Relaxed surfaces of CaCdFeGaO5 (P212121)

Miller indices refer to the conventional cell with roughly a = 5.4 Å, b = 14.5 Å, c = 5.6 Å. A slab's termination, or an adsorbate's site, needn't be the most stable one. Unless it was free, the lattice is the bulk crystal's, which may come from another functional.

A (001) slab with OH added as an adsorbate (Ca8Cd8Fe8Ga8HO41, net moment 3 μB), relaxed in r2SCAN+U with the first 20 atoms held:
74
Lattice="5.4387 0 0 0 14.4347 0 0 0 25.9395" pbc="T T F"
O 3.686 7.282 6.566
O 3.757 14.221 6.617
O 3.241 10.796 6.823
O 0.249 5.235 7.027
O 0.244 1.962 7.087
Cd 2.508 5.693 7.251
Ga 4.93 10.816 7.335
Ca 2.628 1.509 7.395
Cd 2.483 12.688 7.529
Fe 5.237 0.125 7.633
Fe 5.171 7.02 7.649
Ca 2.498 8.87 7.647
Ga 0.351 3.614 7.833
O 0.193 9.217 7.789
O 0.265 12.348 7.832
O 2.285 3.685 8.147
O 1.481 0.06 8.712
O 1.428 7.063 8.802
O 4.26 0.478 9.239
O 4.199 6.839 9.24
O 4.91 3.649 9.513
O 3.005 12.378 9.824
Ga 3.043 3.669 9.87
O 3.063 9.307 9.879
Cd 5.34 8.815 10.116
Ca 5.35 12.909 10.137
Fe 2.712 7.25 10.35
Fe 2.698 14.372 10.277
Cd 0.207 1.731 10.515
O 2.46 2.118 10.639
Ca 0.193 5.645 10.553
Ga 2.553 10.851 10.712
O 2.5 5.155 10.784
O 0.668 10.809 11.034
O 1.19 14.252 11.52
O 1.191 7.591 11.554
O 3.948 7.449 11.911
O 3.89 14.052 11.903
O 3.385 10.858 12.42
O 5.163 2.091 12.69
O 5.225 5.135 12.727
Ga 5.262 10.807 12.749
Ca 2.864 1.58 12.829
Cd 2.948 5.534 12.964
Fe 5.404 14.392 13.097
Fe 0.007 7.254 13.162
Ca 2.597 8.741 13.239
Cd 2.628 12.833 13.368
Ga 0.297 3.601 13.561
O 0.255 9.27 13.632
O 0.346 12.359 13.572
O 2.171 3.564 13.842
O 1.461 0.403 14.197
O 1.617 6.838 14.254
O 4.12 0.133 14.673
O 4.237 6.97 14.7
O 4.953 3.658 15.288
Ga 3.024 3.693 15.53
O 3 9.193 15.458
O 2.952 12.311 15.61
Fe 2.442 0.289 15.777
Fe 2.711 7.154 15.818
Ca 5.23 12.754 15.823
Cd 5.201 8.911 15.955
Ga 2.218 10.721 16.003
Cd 5.2 1.584 16.128
O 2.507 5.27 16.248
Ca 0.162 5.779 16.163
O 2.955 2.069 16.358
O 0.559 10.797 16.608
O 1.386 7.567 16.807
O 0.961 14.431 16.846
O 4.043 7.283 17.212
H 3.55 7.375 18.033

A (001) slab with OH added as an adsorbate (Ca8Cd8Fe8Ga8HO41, net moment 1 μB), relaxed in r2SCAN+U with the first 20 atoms held:
74
Lattice="5.4387 0 0 0 14.4347 0 0 0 25.9395" pbc="T T F"
O 3.686 7.282 6.566
O 3.757 14.221 6.617
O 3.241 10.796 6.823
O 0.249 5.235 7.027
O 0.244 1.962 7.087
Cd 2.508 5.693 7.251
Ga 4.93 10.816 7.335
Ca 2.628 1.509 7.395
Cd 2.483 12.688 7.529
Fe 5.237 0.125 7.633
Fe 5.171 7.02 7.649
Ca 2.498 8.87 7.647
Ga 0.351 3.614 7.833
O 0.193 9.217 7.789
O 0.265 12.348 7.832
O 2.285 3.685 8.147
O 1.481 0.06 8.712
O 1.428 7.063 8.802
O 4.26 0.478 9.239
O 4.199 6.839 9.24
O 4.907 3.65 9.503
O 3.007 12.354 9.797
Ga 3.046 3.669 9.871
O 3.04 9.268 9.902
Cd 5.326 8.825 10.136
Ca 5.349 12.909 10.144
Fe 2.693 7.228 10.324
Fe 2.704 14.358 10.277
Cd 0.214 1.723 10.508
O 2.457 2.133 10.644
Ca 0.184 5.618 10.556
Ga 2.547 10.844 10.706
O 2.511 5.185 10.762
O 0.664 10.801 11.02
O 1.205 14.242 11.51
O 1.168 7.566 11.574
O 3.896 14.026 11.862
O 4.04 7.482 11.956
O 3.391 10.867 12.399
O 5.155 2.057 12.664
O 5.172 5.043 12.658
Ca 2.856 1.551 12.837
Ga 5.266 10.807 12.751
Cd 2.97 5.475 12.96
Fe 0.02 7.264 13.144
Fe 5.393 14.41 13.098
Ca 2.629 8.784 13.287
Cd 2.614 12.848 13.339
Ga 0.263 3.563 13.562
O 0.295 9.283 13.624
O 0.348 12.35 13.572
O 2.135 3.526 13.83
O 1.519 6.808 14.069
O 1.453 0.377 14.199
O 4.28 6.973 14.542
O 4.123 0.169 14.598
O 4.89 3.641 15.27
O 3.083 9.481 15.392
Ga 2.958 3.585 15.543
O 2.873 12.529 15.681
Fe 2.402 0.19 15.8
Ca 5.185 12.806 15.81
Fe 2.666 7.062 15.852
Cd 5.161 8.992 15.998
Ga 2.203 10.879 16.032
Cd 5.17 1.582 16.143
O 2.382 5.142 16.224
Ca 0.091 5.77 16.223
O 2.941 1.973 16.382
O 0.547 10.897 16.627
O 1.231 7.625 16.726
O 0.891 0.001 16.871
O 4.03 7.249 17.246
H 3.569 7.452 18.064

A (001) slab with OH added as an adsorbate (Ca8Cd8Fe8Ga8HO41, net moment 1 μB), relaxed in r2SCAN+U with the first 20 atoms held:
74
Lattice="5.4387 0 0 0 14.4347 0 0 0 25.9395" pbc="T T F"
O 3.686 7.282 6.566
O 3.757 14.221 6.617
O 3.241 10.796 6.823
O 0.249 5.235 7.027
O 0.244 1.962 7.087
Cd 2.508 5.693 7.251
Ga 4.93 10.816 7.335
Ca 2.628 1.509 7.395
Cd 2.483 12.688 7.529
Fe 5.237 0.125 7.633
Fe 5.171 7.02 7.649
Ca 2.498 8.87 7.647
Ga 0.351 3.614 7.833
O 0.193 9.217 7.789
O 0.265 12.348 7.832
O 2.285 3.685 8.147
O 1.481 0.06 8.712
O 1.428 7.063 8.802
O 4.26 0.478 9.239
O 4.199 6.839 9.24
O 4.91 3.648 9.512
O 3.005 12.372 9.806
Ga 3.044 3.66 9.868
O 3.065 9.296 9.889
Cd 5.344 8.814 10.109
Ca 5.351 12.91 10.139
Fe 2.702 14.373 10.274
Fe 2.71 7.246 10.357
Cd 0.208 1.724 10.517
O 2.459 2.116 10.643
Ca 0.194 5.634 10.552
Ga 2.552 10.853 10.7
O 2.504 5.151 10.78
O 0.67 10.8 11.035
O 1.201 14.242 11.524
O 1.177 7.578 11.553
O 3.922 7.433 11.943
O 3.901 14.048 11.868
O 3.385 10.882 12.402
O 5.148 2.108 12.674
O 5.241 5.146 12.744
Ga 5.255 10.796 12.749
Ca 2.857 1.564 12.843
Cd 2.96 5.486 12.954
Fe 5.393 14.402 13.1
Fe 5.432 7.247 13.157
Ca 2.591 8.796 13.251
Cd 2.607 12.863 13.326
Ga 0.273 3.596 13.585
O 0.232 9.236 13.612
O 0.349 12.329 13.587
O 2.146 3.545 13.858
O 1.443 0.393 14.204
O 1.66 6.839 14.238
O 4.118 0.149 14.594
O 4.243 6.926 14.759
O 4.891 3.64 15.296
O 3.07 9.495 15.367
Ga 2.956 3.581 15.574
O 2.85 12.534 15.695
Fe 2.388 0.179 15.805
Fe 2.666 7.028 15.793
Ca 5.165 12.781 15.814
Cd 5.16 8.946 15.937
Ga 2.188 10.88 16.02
Cd 5.166 1.562 16.125
O 2.381 5.1 16.337
Ca 0.08 5.711 16.302
O 2.94 1.953 16.385
O 0.526 10.839 16.608
O 1.325 7.557 16.732
O 0.872 14.411 16.872
O 3.944 7.295 17.221
H 3.446 7.479 18.023

A (001) slab with O added as an adsorbate (Ca8Cd8Fe8Ga8O41, net moment 2 μB), relaxed in r2SCAN+U with the first 20 atoms held:
73
Lattice="5.4387 0 0 0 14.4347 0 0 0 25.9395" pbc="T T F"
O 3.686 7.282 6.566
O 3.757 14.221 6.617
O 3.241 10.796 6.823
O 0.249 5.235 7.027
O 0.244 1.962 7.087
Cd 2.508 5.693 7.251
Ga 4.93 10.816 7.335
Ca 2.628 1.509 7.395
Cd 2.483 12.688 7.529
Fe 5.237 0.125 7.633
Fe 5.171 7.02 7.649
Ca 2.498 8.87 7.647
Ga 0.351 3.614 7.833
O 0.193 9.217 7.789
O 0.265 12.348 7.832
O 2.285 3.685 8.147
O 1.481 0.06 8.712
O 1.428 7.063 8.802
O 4.26 0.478 9.239
O 4.199 6.839 9.24
O 4.911 3.65 9.513
O 3.003 12.383 9.833
Ga 3.044 3.676 9.869
O 3.061 9.318 9.871
Cd 5.336 8.816 10.128
Ca 5.353 12.906 10.135
Fe 2.718 7.252 10.345
Fe 2.698 14.368 10.278
Cd 0.206 1.735 10.513
Ca 0.199 5.649 10.545
O 2.458 2.123 10.635
Ga 2.554 10.852 10.721
O 2.509 5.161 10.789
O 0.669 10.812 11.046
O 1.185 14.26 11.519
O 1.214 7.592 11.563
O 3.978 7.471 11.876
O 3.88 14.058 11.92
O 3.389 10.854 12.427
O 5.155 2.094 12.69
O 5.246 5.133 12.708
Ca 2.859 1.591 12.816
Ga 5.266 10.813 12.76
Cd 2.948 5.565 12.968
Fe 5.411 14.392 13.097
Fe 0.024 7.249 13.154
Ca 2.618 8.721 13.239
Cd 2.64 12.832 13.398
Ga 0.299 3.604 13.551
O 0.252 9.273 13.645
O 0.35 12.37 13.583
O 2.174 3.585 13.849
O 1.447 0.451 14.201
O 1.583 6.859 14.291
O 4.17 6.904 14.598
O 4.106 0.128 14.71
O 4.953 3.662 15.281
Ga 3.037 3.701 15.52
O 2.996 9.145 15.466
O 2.984 12.234 15.593
Fe 2.438 0.337 15.777
Ca 5.233 12.749 15.846
Fe 2.753 7.126 15.918
Cd 5.2 8.893 15.942
Ga 2.223 10.677 16.027
Cd 5.204 1.588 16.139
Ca 0.136 5.795 16.121
O 2.488 5.277 16.253
O 2.95 2.103 16.383
O 0.557 10.775 16.593
O 1.362 7.557 16.816
O 0.974 14.429 16.847
O 3.983 7.259 17.08

A (001) slab with O added as an adsorbate (Ca8Cd8Fe8Ga8O41), relaxed in r2SCAN+U with the first 20 atoms held:
73
Lattice="5.4387 0 0 0 14.4347 0 0 0 25.9395" pbc="T T F"
O 3.686 7.282 6.566
O 3.757 14.221 6.617
O 3.241 10.796 6.823
O 0.249 5.235 7.027
O 0.244 1.962 7.087
Cd 2.508 5.693 7.251
Ga 4.93 10.816 7.335
Ca 2.628 1.509 7.395
Cd 2.483 12.688 7.529
Fe 5.237 0.125 7.633
Fe 5.171 7.02 7.649
Ca 2.498 8.87 7.647
Ga 0.351 3.614 7.833
O 0.193 9.217 7.789
O 0.265 12.348 7.832
O 2.285 3.685 8.147
O 1.481 0.06 8.712
O 1.428 7.063 8.802
O 4.26 0.478 9.239
O 4.199 6.839 9.24
O 4.91 3.653 9.514
O 3.017 12.389 9.838
Ga 3.042 3.671 9.871
O 3.073 9.315 9.85
Cd 5.336 8.825 10.109
Ca 5.369 12.916 10.137
Fe 2.701 7.26 10.342
Fe 2.713 14.374 10.288
Cd 0.227 1.733 10.489
Ca 0.178 5.656 10.567
O 2.48 2.119 10.66
Ga 2.561 10.842 10.701
O 2.477 5.152 10.775
O 0.679 10.83 11.015
O 1.185 7.616 11.538
O 1.214 14.267 11.537
O 3.929 7.455 11.893
O 3.895 14.057 11.943
O 3.404 10.817 12.4
O 5.204 2.054 12.656
O 5.157 5.11 12.737
Ga 5.279 10.829 12.734
Ca 2.864 1.574 12.863
Cd 2.932 5.533 12.942
Fe 5.42 7.31 13.142
Fe 0.001 14.393 13.11
Ca 2.643 8.738 13.304
Cd 2.625 12.788 13.328
Ga 0.277 3.577 13.521
O 0.35 12.386 13.546
O 0.304 9.302 13.611
O 2.136 3.598 13.875
O 1.516 6.756 14.192
O 1.498 0.33 14.304
O 4.255 0.294 14.729
O 4.179 7.137 14.66
O 4.897 3.529 15.24
O 3.134 12.254 15.454
Ga 2.99 3.644 15.577
O 2.986 9.201 15.644
Fe 2.678 0.265 15.771
Fe 2.486 7.126 15.81
Cd 5.206 8.976 15.897
Ca 5.324 12.819 15.867
Ca 5.303 5.72 16.009
Cd 0.176 1.686 16.098
Ga 2.286 10.804 16.064
O 2.947 5.289 16.333
O 2.478 2.093 16.35
O 0.6 10.841 16.563
O 0.985 7.418 16.816
O 1.634 13.804 17.077
O 0.384 0.04 17.426

A (001) slab with O added as an adsorbate (Ca8Cd8Fe8Ga8O41, net moment 2 μB), relaxed in r2SCAN+U with the first 20 atoms held:
73
Lattice="5.4387 0 0 0 14.4347 0 0 0 25.9395" pbc="T T F"
O 3.686 7.282 6.566
O 3.757 14.221 6.617
O 3.241 10.796 6.823
O 0.249 5.235 7.027
O 0.244 1.962 7.087
Cd 2.508 5.693 7.251
Ga 4.93 10.816 7.335
Ca 2.628 1.509 7.395
Cd 2.483 12.688 7.529
Fe 5.237 0.125 7.633
Fe 5.171 7.02 7.649
Ca 2.498 8.87 7.647
Ga 0.351 3.614 7.833
O 0.193 9.217 7.789
O 0.265 12.348 7.832
O 2.285 3.685 8.147
O 1.481 0.06 8.712
O 1.428 7.063 8.802
O 4.26 0.478 9.239
O 4.199 6.839 9.24
O 4.912 3.645 9.514
O 3.069 9.326 9.832
O 2.991 12.396 9.838
Ga 3.044 3.684 9.871
Cd 5.345 8.8 10.137
Ca 5.346 12.88 10.126
Fe 2.697 14.379 10.257
Fe 2.733 7.282 10.374
Cd 0.213 1.752 10.503
O 2.467 2.109 10.63
Ca 0.209 5.673 10.553
Ga 2.542 10.832 10.692
O 2.506 5.154 10.794
O 0.665 10.825 11.043
O 1.187 14.239 11.525
O 1.234 7.599 11.565
O 4.001 7.532 11.874
O 3.877 14.066 11.931
O 3.388 10.856 12.378
O 5.198 2.043 12.708
O 5.191 5.093 12.674
Ca 2.867 1.609 12.826
Ga 5.25 10.774 12.765
Cd 2.96 5.564 12.965
Fe 5.404 14.395 13.051
Fe 0.044 7.306 13.189
Cd 2.554 12.775 13.25
Ca 2.673 8.746 13.377
Ga 0.28 3.615 13.549
O 0.271 12.375 13.565
O 0.325 9.281 13.66
O 2.142 3.544 13.826
O 1.531 0.358 14.197
O 1.601 6.789 14.266
O 4.165 6.947 14.575
O 4.154 0.246 14.762
O 4.89 3.646 15.273
O 3.299 9.85 15.282
Ga 2.956 3.613 15.533
O 2.788 12.677 15.568
Fe 2.504 0.196 15.721
Ca 5.159 12.78 15.774
Fe 2.759 6.996 15.897
Cd 5.337 1.665 16.048
Ga 2.196 10.974 16.02
Cd 5.161 8.993 16.128
Ca 0.131 5.858 16.194
O 2.856 1.931 16.271
O 2.377 5.077 16.354
O 1.098 0.02 16.737
O 1.383 7.686 16.716
O 0.578 10.953 16.675
O 3.982 7.311 17.075

A (001) slab with O added as an adsorbate (Ca8Cd8Fe8Ga8O41), relaxed in r2SCAN+U with the first 20 atoms held:
73
Lattice="5.4387 0 0 0 14.4347 0 0 0 25.9395" pbc="T T F"
O 3.686 7.282 6.566
O 3.757 14.221 6.617
O 3.241 10.796 6.823
O 0.249 5.235 7.027
O 0.244 1.962 7.087
Cd 2.508 5.693 7.251
Ga 4.93 10.816 7.335
Ca 2.628 1.509 7.395
Cd 2.483 12.688 7.529
Fe 5.237 0.125 7.633
Fe 5.171 7.02 7.649
Ca 2.498 8.87 7.647
Ga 0.351 3.614 7.833
O 0.193 9.217 7.789
O 0.265 12.348 7.832
O 2.285 3.685 8.147
O 1.481 0.06 8.712
O 1.428 7.063 8.802
O 4.26 0.478 9.239
O 4.199 6.839 9.24
O 4.909 3.652 9.505
O 2.997 12.362 9.81
Ga 3.047 3.677 9.872
O 3.041 9.287 9.878
Cd 5.333 8.817 10.137
Ca 5.346 12.895 10.142
Fe 2.712 7.248 10.345
Fe 2.702 14.358 10.269
Cd 0.217 1.73 10.497
Ca 0.198 5.633 10.548
O 2.459 2.127 10.634
Ga 2.543 10.837 10.707
O 2.519 5.179 10.78
O 0.662 10.798 11.039
O 1.198 14.24 11.509
O 1.203 7.569 11.583
O 4.042 7.524 11.91
O 3.89 14.036 11.879
O 3.39 10.867 12.396
O 5.168 2.065 12.662
O 5.191 5.077 12.663
Ca 2.861 1.57 12.823
Ga 5.259 10.79 12.77
Cd 2.953 5.506 12.974
Fe 0.021 7.28 13.147
Fe 5.397 14.419 13.079
Ca 2.644 8.771 13.335
Cd 2.596 12.829 13.31
Ga 0.272 3.585 13.548
O 0.293 9.263 13.644
O 0.333 12.351 13.578
O 2.141 3.525 13.831
O 1.471 0.367 14.181
O 1.524 6.814 14.176
O 4.169 6.93 14.51
O 4.141 0.216 14.629
O 4.898 3.657 15.262
O 3.188 9.686 15.318
Ga 2.969 3.594 15.542
O 2.872 12.63 15.705
Fe 2.452 0.207 15.76
Ca 5.198 12.83 15.801
Fe 2.758 7.045 15.886
Cd 5.216 1.632 16.133
Cd 5.172 9.015 16.073
Ga 2.227 10.952 16.054
O 2.382 5.124 16.246
Ca 0.124 5.824 16.155
O 2.962 1.964 16.37
O 0.573 10.933 16.639
O 1.371 7.655 16.712
O 0.97 0.047 16.824
O 3.996 7.329 17.042

A (001) slab with O added as an adsorbate (Ca8Cd8Fe8Ga8O41), relaxed in r2SCAN+U with the first 20 atoms held:
73
Lattice="5.4387 0 0 0 14.4347 0 0 0 25.9395" pbc="T T F"
O 3.686 7.282 6.566
O 3.757 14.221 6.617
O 3.241 10.796 6.823
O 0.249 5.235 7.027
O 0.244 1.962 7.087
Cd 2.508 5.693 7.251
Ga 4.93 10.816 7.335
Ca 2.628 1.509 7.395
Cd 2.483 12.688 7.529
Fe 5.237 0.125 7.633
Fe 5.171 7.02 7.649
Ca 2.498 8.87 7.647
Ga 0.351 3.614 7.833
O 0.193 9.217 7.789
O 0.265 12.348 7.832
O 2.285 3.685 8.147
O 1.481 0.06 8.712
O 1.428 7.063 8.802
O 4.26 0.478 9.239
O 4.199 6.839 9.24
O 4.91 3.651 9.512
O 3.072 9.327 9.841
O 2.992 12.391 9.836
Ga 3.043 3.686 9.871
Cd 5.35 8.801 10.138
Ca 5.345 12.875 10.124
Fe 2.7 14.374 10.254
Fe 2.737 7.281 10.378
Cd 0.214 1.757 10.488
O 2.463 2.111 10.626
Ca 0.209 5.671 10.557
Ga 2.55 10.833 10.706
O 2.509 5.153 10.804
O 0.672 10.823 11.051
O 1.181 14.24 11.507
O 1.234 7.597 11.568
O 4 7.528 11.881
O 3.87 14.059 11.93
O 3.4 10.869 12.394
O 5.175 2.061 12.685
O 5.201 5.1 12.69
Ca 2.855 1.6 12.816
Ga 5.266 10.777 12.777
Cd 2.962 5.55 12.978
Fe 5.422 14.421 13.024
Fe 0.048 7.298 13.188
Cd 2.571 12.791 13.278
Ca 2.679 8.746 13.391
Ga 0.273 3.608 13.559
O 0.313 12.372 13.577
O 0.328 9.274 13.664
O 2.134 3.516 13.863
O 1.455 0.38 14.187
O 1.605 6.779 14.272
O 4.164 6.954 14.582
O 4.101 0.258 14.726
O 4.879 3.645 15.277
O 3.316 9.899 15.279
Ga 2.954 3.591 15.565
Fe 2.505 0.21 15.736
O 2.829 12.714 15.7
Ca 5.188 12.812 15.78
Fe 2.761 6.987 15.904
Cd 5.291 1.664 16.084
Cd 5.168 9 16.117
Ga 2.223 10.991 16.076
Ca 0.132 5.859 16.193
O 2.929 1.917 16.368
O 2.373 5.066 16.366
O 1.388 7.69 16.714
O 0.585 10.965 16.675
O 1.072 0.059 16.764
O 3.984 7.317 17.076

A (001) slab with O2H added as an adsorbate (Ca8Cd8Fe8Ga8HO42, net moment 3 μB), relaxed in r2SCAN+U with the first 20 atoms held:
75
Lattice="5.4387 0 0 0 14.4347 0 0 0 25.9395" pbc="T T F"
O 3.686 7.282 6.566
O 3.757 14.221 6.617
O 3.241 10.796 6.823
O 0.249 5.235 7.027
O 0.244 1.962 7.087
Cd 2.508 5.693 7.251
Ga 4.93 10.816 7.335
Ca 2.628 1.509 7.395
Cd 2.483 12.688 7.529
Fe 5.237 0.125 7.633
Fe 5.171 7.02 7.649
Ca 2.498 8.87 7.647
Ga 0.351 3.614 7.833
O 0.193 9.217 7.789
O 0.265 12.348 7.832
O 2.285 3.685 8.147
O 1.481 0.06 8.712
O 1.428 7.063 8.802
O 4.26 0.478 9.239
O 4.199 6.839 9.24
O 4.911 3.649 9.513
O 3.008 12.383 9.828
Ga 3.044 3.672 9.867
O 3.067 9.313 9.878
Cd 5.341 8.816 10.123
Ca 5.355 12.911 10.134
Fe 2.716 7.251 10.35
Fe 2.699 14.368 10.28
Cd 0.205 1.734 10.516
Ca 0.197 5.648 10.545
O 2.459 2.122 10.636
Ga 2.559 10.854 10.717
O 2.504 5.156 10.784
O 0.674 10.817 11.034
O 1.185 14.264 11.519
O 1.2 7.59 11.553
O 3.96 7.452 11.902
O 3.882 14.055 11.919
O 3.393 10.857 12.422
O 5.152 2.098 12.69
O 5.235 5.134 12.717
Ga 5.271 10.818 12.747
Ca 2.856 1.586 12.819
Cd 2.955 5.542 12.959
Fe 5.409 14.391 13.101
Fe 0.015 7.232 13.163
Ca 2.609 8.731 13.239
Cd 2.644 12.828 13.404
Ga 0.29 3.603 13.562
O 0.265 9.274 13.62
O 0.356 12.369 13.577
O 2.166 3.576 13.855
O 1.451 0.441 14.203
O 1.623 6.839 14.241
O 4.111 0.125 14.706
O 4.221 6.934 14.689
O 4.938 3.656 15.285
Ga 3.018 3.689 15.529
O 3.028 9.142 15.493
O 3.004 12.227 15.6
Fe 2.443 0.327 15.78
Fe 2.695 7.159 15.841
Ca 5.247 12.743 15.845
Cd 5.229 8.91 15.883
Cd 5.202 1.585 16.148
Ga 2.252 10.673 16.061
Ca 0.149 5.766 16.192
O 2.484 5.256 16.3
O 2.951 2.089 16.391
O 0.578 10.778 16.601
O 1.32 7.572 16.758
O 0.975 14.427 16.848
O 3.905 7.348 17.25
H 3.323 5.617 17.731
O 4.11 6.14 18.052

A (001) slab with O2H added as an adsorbate (Ca8Cd8Fe8Ga8HO42, net moment 3 μB), relaxed in r2SCAN+U with the first 20 atoms held:
75
Lattice="5.4387 0 0 0 14.4347 0 0 0 25.9395" pbc="T T F"
O 3.686 7.282 6.566
O 3.757 14.221 6.617
O 3.241 10.796 6.823
O 0.249 5.235 7.027
O 0.244 1.962 7.087
Cd 2.508 5.693 7.251
Ga 4.93 10.816 7.335
Ca 2.628 1.509 7.395
Cd 2.483 12.688 7.529
Fe 5.237 0.125 7.633
Fe 5.171 7.02 7.649
Ca 2.498 8.87 7.647
Ga 0.351 3.614 7.833
O 0.193 9.217 7.789
O 0.265 12.348 7.832
O 2.285 3.685 8.147
O 1.481 0.06 8.712
O 1.428 7.063 8.802
O 4.26 0.478 9.239
O 4.199 6.839 9.24
O 4.91 3.652 9.514
O 3.008 12.379 9.822
Ga 3.042 3.673 9.867
O 3.068 9.306 9.882
Cd 5.341 8.811 10.119
Ca 5.354 12.914 10.134
Fe 2.7 14.369 10.275
Fe 2.711 7.244 10.353
Cd 0.208 1.736 10.51
O 2.46 2.12 10.632
Ca 0.188 5.647 10.559
Ga 2.554 10.851 10.709
O 2.499 5.157 10.784
O 0.669 10.814 11.02
O 1.193 14.26 11.515
O 1.191 7.587 11.551
O 3.948 7.435 11.924
O 3.894 14.054 11.906
O 3.386 10.862 12.416
O 5.16 2.1 12.684
O 5.225 5.143 12.743
Ga 5.265 10.818 12.733
Ca 2.862 1.581 12.816
Cd 2.943 5.538 12.967
Fe 5.413 14.398 13.097
Fe 0.016 7.24 13.175
Ca 2.609 8.745 13.247
Cd 2.637 12.836 13.368
Ga 0.297 3.602 13.566
O 0.256 9.275 13.606
O 0.353 12.362 13.565
O 2.172 3.558 13.832
O 1.471 0.409 14.194
O 1.636 6.861 14.235
O 4.136 0.141 14.688
O 4.253 6.977 14.764
O 4.949 3.648 15.29
Ga 3.019 3.674 15.52
O 3.018 9.177 15.489
O 2.986 12.303 15.598
Fe 2.459 0.29 15.77
Ca 5.26 12.759 15.823
Fe 2.693 7.123 15.862
Cd 5.229 8.936 15.876
Ga 2.258 10.72 16.025
Cd 5.212 1.58 16.149
O 2.467 5.243 16.223
Ca 0.136 5.746 16.224
O 2.955 2.064 16.369
O 0.591 10.805 16.592
O 1.303 7.565 16.783
O 0.985 14.427 16.847
O 3.799 6.991 17.377
O 4.061 8.24 18.061
H 3.167 8.435 18.389

A (001) slab with O2H added as an adsorbate (Ca8Cd8Fe8Ga8HO42, net moment 1 μB), relaxed in r2SCAN+U with the first 20 atoms held:
75
Lattice="5.4387 0 0 0 14.4347 0 0 0 25.9395" pbc="T T F"
O 3.686 7.282 6.566
O 3.757 14.221 6.617
O 3.241 10.796 6.823
O 0.249 5.235 7.027
O 0.244 1.962 7.087
Cd 2.508 5.693 7.251
Ga 4.93 10.816 7.335
Ca 2.628 1.509 7.395
Cd 2.483 12.688 7.529
Fe 5.237 0.125 7.633
Fe 5.171 7.02 7.649
Ca 2.498 8.87 7.647
Ga 0.351 3.614 7.833
O 0.193 9.217 7.789
O 0.265 12.348 7.832
O 2.285 3.685 8.147
O 1.481 0.06 8.712
O 1.428 7.063 8.802
O 4.26 0.478 9.239
O 4.199 6.839 9.24
O 4.91 3.656 9.514
O 3.008 12.37 9.804
Ga 3.043 3.666 9.87
O 3.065 9.294 9.889
Cd 5.343 8.814 10.108
Ca 5.353 12.91 10.133
Fe 2.706 14.367 10.278
Fe 2.707 7.241 10.355
Cd 0.222 1.72 10.49
O 2.462 2.119 10.645
Ca 0.182 5.639 10.575
Ga 2.551 10.851 10.696
O 2.501 5.152 10.792
O 0.667 10.803 11.023
O 1.205 14.236 11.519
O 1.178 7.584 11.557
O 3.927 7.427 11.941
O 3.901 14.043 11.87
O 3.38 10.88 12.401
O 5.163 2.089 12.642
Ga 5.253 10.813 12.734
Ca 2.868 1.566 12.843
O 5.239 5.144 12.78
Cd 2.954 5.509 12.979
Fe 5.4 14.406 13.093
Fe 5.432 7.274 13.163
Ca 2.593 8.791 13.254
Cd 2.609 12.858 13.329
Ga 0.29 3.564 13.554
O 0.23 9.255 13.598
O 0.347 12.341 13.577
O 2.158 3.55 13.868
O 1.453 0.394 14.199
O 1.647 6.849 14.253
O 4.126 0.165 14.6
O 4.23 6.987 14.778
O 4.92 3.584 15.265
O 3.026 9.461 15.389
Ga 2.997 3.594 15.577
O 2.872 12.523 15.679
Fe 2.408 0.193 15.796
Fe 2.673 7.101 15.849
Ca 5.181 12.797 15.809
Cd 5.161 8.995 15.903
Ga 2.197 10.884 16.043
Ca 0.181 5.655 16.077
Cd 5.174 1.553 16.167
O 2.501 5.167 16.302
O 2.944 1.972 16.391
O 0.527 10.867 16.606
O 1.252 7.566 16.71
O 0.905 14.408 16.871
O 3.782 7.671 17.37
O 4.547 6.606 18.015
H 5.353 7.109 18.237

A (001) slab with O2H added as an adsorbate (Ca8Cd8Fe8Ga8HO42, net moment 3 μB), relaxed in r2SCAN+U with the first 20 atoms held:
75
Lattice="5.4387 0 0 0 14.4347 0 0 0 25.9395" pbc="T T F"
O 3.686 7.282 6.566
O 3.757 14.221 6.617
O 3.241 10.796 6.823
O 0.249 5.235 7.027
O 0.244 1.962 7.087
Cd 2.508 5.693 7.251
Ga 4.93 10.816 7.335
Ca 2.628 1.509 7.395
Cd 2.483 12.688 7.529
Fe 5.237 0.125 7.633
Fe 5.171 7.02 7.649
Ca 2.498 8.87 7.647
Ga 0.351 3.614 7.833
O 0.193 9.217 7.789
O 0.265 12.348 7.832
O 2.285 3.685 8.147
O 1.481 0.06 8.712
O 1.428 7.063 8.802
O 4.26 0.478 9.239
O 4.199 6.839 9.24
O 4.911 3.653 9.513
O 3.01 12.38 9.823
Ga 3.043 3.674 9.869
O 3.065 9.309 9.879
Cd 5.34 8.815 10.12
Ca 5.355 12.911 10.131
Fe 2.702 14.367 10.28
Fe 2.712 7.246 10.35
Cd 0.215 1.73 10.5
O 2.463 2.12 10.636
Ca 0.189 5.647 10.561
Ga 2.556 10.853 10.712
O 2.503 5.156 10.792
O 0.671 10.816 11.026
O 1.192 14.253 11.515
O 1.197 7.591 11.557
O 3.955 7.446 11.906
O 3.887 14.052 11.909
O 3.388 10.861 12.419
O 5.164 2.089 12.668
O 5.238 5.138 12.742
Ga 5.265 10.824 12.738
Ca 2.869 1.587 12.823
Cd 2.953 5.546 12.979
Fe 5.413 14.395 13.093
Fe 0.01 7.253 13.163
Ca 2.609 8.737 13.246
Cd 2.638 12.836 13.387
Ga 0.307 3.585 13.545
O 0.261 9.28 13.609
O 0.351 12.367 13.573
O 2.178 3.57 13.847
O 1.457 0.429 14.197
O 1.624 6.851 14.261
O 4.119 0.14 14.684
O 4.224 6.984 14.702
O 4.959 3.625 15.267
Ga 3.039 3.702 15.535
O 2.994 9.187 15.481
O 2.978 12.289 15.611
Fe 2.445 0.318 15.777
Ca 5.242 12.762 15.832
Fe 2.702 7.175 15.868
Cd 5.227 8.932 15.871
Ca 0.199 5.728 16.07
Ga 2.237 10.719 16.052
Cd 5.203 1.582 16.151
O 2.548 5.29 16.248
O 2.952 2.088 16.376
O 0.565 10.801 16.607
O 1.299 7.55 16.771
O 0.975 14.43 16.852
O 3.874 7.559 17.272
O 4.41 6.42 18.047
H 5.058 6.91 18.579
